Relaxed surfaces of MgBaCd4Pb2O8 (I4/mmm)

Miller indices refer to the conventional cell with roughly a = 6.9 Å, c = 9.8 Å. A slab's termination, or an adsorbate's site, needn't be the most stable one. Unless it was free, the lattice is the bulk crystal's, which may come from another functional.

A (110) slab (3 Ba, 12 Cd, 3 Mg, 24 O and 6 Pb atoms), relaxed in r2SCAN with the first 16 atoms held:
48
Lattice="6.917 0 0 0.0136 6.917 0 0 0 28.2458" pbc="T T F"
O 3.465 3.458 12.786
O 3.458 0 13.016
Cd 1.733 1.729 13.016
Pb 5.191 1.729 13.016
O 0.007 3.458 13.016
Pb 1.739 5.188 13.016
Cd 5.198 5.188 13.016
O 0 0 13.247
Mg 0 0 15.46
Cd 3.458 0 15.46
O 1.593 1.59 15.46
O 5.354 1.566 15.46
Cd 0.007 3.458 15.46
Ba 3.465 3.458 15.46
O 5.338 5.327 15.46
O 1.577 5.351 15.46
Pb 5.163 1.758 7.915
Pb 1.768 5.159 7.915
O 0 0 8.129
O 3.458 0 8.402
Cd 1.8 1.797 8.412
O 0.007 3.458 8.402
Cd 5.131 5.12 8.412
O 3.465 3.458 8.464
O 5.047 1.873 10.325
O 1.883 5.044 10.325
Ba 0 0 10.589
Cd 3.458 0 10.617
Cd 0.007 3.458 10.617
Mg 3.465 3.458 10.564
O 1.898 1.894 10.723
O 5.033 5.023 10.723
O 0 0 17.777
O 3.458 0 17.781
O 0.007 3.458 17.781
Cd 1.701 1.698 17.858
Pb 5.226 1.694 17.941
Pb 1.705 5.223 17.941
Cd 5.229 5.219 17.858
O 3.465 3.458 18.05
O 1.837 1.834 20.125
Mg 3.465 3.458 20.097
O 5.093 5.083 20.125
Cd 3.458 0 20.178
Cd 0.007 3.458 20.178
O 5.001 1.919 20.441
O 1.929 4.998 20.441
Ba 0 0 20.761

A (110) slab (3 Ba, 12 Cd, 3 Mg, 24 O and 6 Pb atoms), relaxed in r2SCAN with the first 24 atoms held:
48
Lattice="6.917 0 0 0.0136 6.917 0 0 0 30.4587" pbc="T T F"
O 3.465 3.458 12.556
O 3.458 0 12.786
Cd 1.733 1.729 12.786
Pb 5.191 1.729 12.786
O 0.007 3.458 12.786
Pb 1.739 5.188 12.786
Cd 5.198 5.188 12.786
O 0 0 13.016
Mg 0 0 15.229
Cd 3.458 0 15.229
O 1.593 1.59 15.229
O 5.354 1.566 15.229
Cd 0.007 3.458 15.229
Ba 3.465 3.458 15.229
O 5.338 5.327 15.229
O 1.577 5.351 15.229
O 0 0 17.442
O 3.458 0 17.672
Cd 1.733 1.729 17.672
Pb 5.191 1.729 17.672
O 0.007 3.458 17.672
Pb 1.739 5.188 17.672
Cd 5.198 5.188 17.672
O 3.465 3.458 17.903
Pb 2.205 5.151 7.667
O 3.637 6.714 8.246
Cd 3.411 1.796 8.284
O 3.617 3.775 8.384
Ba 6.184 6.742 9.413
O 1.348 5.16 9.755
O 5.358 2.165 10.132
O 2.128 1.889 10.404
Cd 0.297 3.272 10.381
Mg 3.84 3.5 10.459
Cd 2.994 6.695 10.519
O 4.727 5.277 10.677
O 4.727 5.277 19.782
Cd 2.994 6.695 19.939
Mg 3.84 3.5 20
O 2.128 1.889 20.055
Cd 0.297 3.272 20.077
O 5.358 2.165 20.327
O 1.348 5.16 20.704
Ba 6.184 6.742 21.046
O 3.617 3.775 22.075
Cd 3.411 1.796 22.175
O 3.637 6.714 22.212
Pb 2.205 5.151 22.792

A (001) slab (3 Ba, 12 Cd, 3 Mg, 24 O and 6 Pb atoms), relaxed in r2SCAN with the first 16 atoms held:
48
Lattice="6.9102 0 0 0 6.9102 0 0 0 28.2368" pbc="T T F"
O 3.455 3.455 12.796
O 3.455 0 12.993
Cd 1.728 1.728 12.993
Cd 5.183 1.728 12.993
O 0 3.455 12.993
Cd 1.728 5.183 12.993
Cd 5.183 5.183 12.993
O 0 0 13.19
Mg 0 0 15.441
Pb 3.455 0 15.441
O 1.565 1.565 15.441
O 5.345 1.565 15.441
Pb 0 3.455 15.441
Ba 3.455 3.455 15.441
O 1.565 5.345 15.441
O 5.345 5.345 15.441
O 0 0 8.028
O 3.455 0 8.026
O 0 3.455 8.026
Cd 1.766 1.766 8.11
Cd 5.144 1.766 8.11
Cd 1.766 5.144 8.11
Cd 5.144 5.144 8.11
O 3.455 3.455 8.352
Pb 3.455 0 10.498
Pb 0 3.455 10.498
Ba 0 0 10.56
O 1.892 1.892 10.622
O 5.018 1.892 10.622
Mg 3.455 3.455 10.617
O 1.892 5.018 10.622
O 5.018 5.018 10.622
O 0 0 17.684
Cd 1.696 1.696 17.853
Cd 5.214 1.696 17.853
O 3.455 3.455 17.881
Cd 1.696 5.214 17.853
Cd 5.214 5.214 17.853
O 3.455 0 18.115
O 0 3.455 18.115
Mg 3.455 3.455 19.863
O 1.891 1.891 20.047
O 5.019 1.891 20.047
O 1.891 5.019 20.047
O 5.019 5.019 20.047
Ba 0 0 20.44
Pb 3.455 0 20.434
Pb 0 3.455 20.434

A (111) slab (5 Ba, 20 Cd, 5 Mg, 40 O and 10 Pb atoms), relaxed in r2SCAN with the first 24 atoms held:
80
Lattice="9.7724 0 0 4.8862 10.9432 0 0 0 26.7302" pbc="T T F"
O 9.772 7.773 12.066
O 2.213 2.199 12.272
Ba 4.886 2.199 12.272
O 7.56 2.199 12.272
Mg 9.772 2.199 12.272
Pb 7.329 7.671 12.272
Pb 12.216 7.671 12.272
O 4.886 7.568 12.478
O 9.772 4.213 13.277
Cd 2.443 4.389 13.365
Cd 7.329 4.389 13.365
Cd 4.886 9.861 13.365
O 7.329 9.861 13.365
Cd 9.772 9.861 13.365
O 12.216 9.861 13.365
O 4.886 4.566 13.453
O 9.772 1.211 14.252
Pb 2.443 1.108 14.458
Pb 7.329 1.108 14.458
Mg 4.886 6.58 14.458
O 7.099 6.58 14.458
Ba 9.772 6.58 14.458
O 12.446 6.58 14.458
O 4.886 1.005 14.664
Ba 9.851 4.735 7.668
Pb 11.85 9.576 7.78
O 2.756 4.764 7.947
O 6.926 4.777 8.03
Mg 4.833 4.671 8.319
O 9.854 9.86 8.363
Cd 4.451 0.815 9.011
O 8.01 0.123 9.053
Cd 12.238 6.437 9.242
O 2.199 0.963 9.287
Cd 7.32 6.549 9.256
O 9.649 6.545 9.285
Cd 9.819 1.196 9.359
O 4.991 2.908 9.373
O 4.854 6.347 9.392
Pb 7.257 3.199 9.667
O 11.932 8.496 9.74
Ba 4.915 8.888 9.789
Pb 2.472 3.249 10.02
O 9.924 3.336 9.97
Mg 9.669 8.618 10.041
O 7.508 8.657 10.06
O 7.208 5.008 11.135
Cd 7.321 0.039 11.2
Cd 9.724 5.383 11.224
O 9.821 10.74 11.23
Cd 7.318 10.832 11.22
O 9.791 0.144 11.431
O 12.14 5.412 11.38
Cd 4.92 5.593 11.438
O 4.907 8.74 15.325
Cd 7.284 8.693 15.42
Cd 9.731 3.195 15.45
Cd 5.094 3.558 15.54
O 7.409 3.701 15.498
Cd 12.253 8.892 15.522
O 9.75 9.051 15.473
O 2.308 3.591 15.639
O 4.746 5.651 16.295
Mg 9.768 10.922 16.584
O 2.744 0.171 16.741
Pb 2.522 5.632 16.751
O 12.037 10.869 16.821
O 9.498 5.998 16.93
Ba 5.092 10.915 17.056
Pb 7.421 5.386 17.239
Cd 2.972 2.229 17.298
O 5.118 2.152 17.302
Cd 7.254 2.191 17.431
O 9.359 2.303 17.422
Cd 4.972 7.601 17.371
O 7.081 7.697 17.419
Cd 9.358 7.991 17.637
O 12.697 8.14 17.626
O 9.914 9.818 18.38
Pb 11.96 9.882 18.843

A (114) slab (5 Ba, 20 Cd, 5 Mg, 40 O and 10 Pb atoms), relaxed in r2SCAN with the first 32 atoms held:
80
Lattice="9.7724 0 0 4.8862 10.9302 0 0 0 28.0138" pbc="T T F"
O 4.886 0.215 12.174
Pb 2.443 0.009 12.277
Pb 7.329 0.009 12.277
Cd 4.886 5.474 12.277
O 7.329 5.474 12.277
Cd 9.772 5.474 12.277
O 12.216 5.474 12.277
O 4.886 10.733 12.38
O 4.886 3.201 13.195
Cd 2.443 3.289 13.372
Cd 7.329 3.289 13.372
Mg 4.886 8.755 13.372
O 7.099 8.755 13.372
Ba 9.772 8.755 13.372
O 12.446 8.755 13.372
O 9.772 3.378 13.548
O 4.886 6.776 14.363
O 2.443 1.105 14.466
Cd 4.886 1.105 14.466
O 7.329 1.105 14.466
Cd 9.772 1.105 14.466
Pb 7.329 6.57 14.466
Pb 12.216 6.57 14.466
O 9.772 6.364 14.569
O 4.886 9.763 15.384
O 2.213 4.386 15.56
Ba 4.886 4.386 15.56
O 7.56 4.386 15.56
Mg 9.772 4.386 15.56
Cd 7.329 9.851 15.56
Cd 12.216 9.851 15.56
O 9.772 9.939 15.737
Pb 7.685 8.611 8.028
O 9.768 8.289 8.26
Ba 4.765 6.654 8.924
Cd 11.46 9.216 8.923
O 7.547 6.674 9.153
O 12.042 6.971 9.359
Mg 9.876 6.662 9.469
O 12.944 10.443 9.592
Pb 2.477 4.336 10.009
Pb 7.23 4.315 9.972
O 7.035 9.455 9.974
O 9.933 4.66 10.169
O 4.997 4.516 10.274
Cd 4.958 9.675 10.34
Ba 9.69 2.165 10.956
Cd 7.378 7.608 11.247
O 2.717 2.469 11.29
O 9.756 7.451 11.274
O 7.034 2.395 11.368
Cd 12.257 7.575 11.428
O 4.852 7.67 11.407
Mg 4.892 2.216 11.516
O 9.677 2.258 16.451
Cd 4.902 7.774 16.499
O 4.722 1.836 16.573
Pb 7.393 2.311 16.64
O 12.332 7.845 16.654
Pb 2.424 2.154 16.787
Cd 9.805 7.748 16.78
O 7.262 7.849 16.937
O 9.691 5.496 17.381
Mg 9.846 10.848 17.509
Cd 7.413 5.623 17.648
Cd 11.961 5.871 17.581
O 7.383 10.79 17.614
O 5.122 5.902 17.722
O 6.865 0.37 18.229
Ba 9.548 0.167 18.292
O 9.58 9.092 18.489
O 7.531 3.747 18.832
Cd 9.795 3.801 18.854
Pb 7.544 8.985 18.9
O 2.34 4.455 19.128
Cd 4.577 4.623 19.273
Cd 6.333 1.996 19.488
O 10.415 1.92 19.761
Cd 2.588 2.413 20.108
O 4.604 2.818 20.387
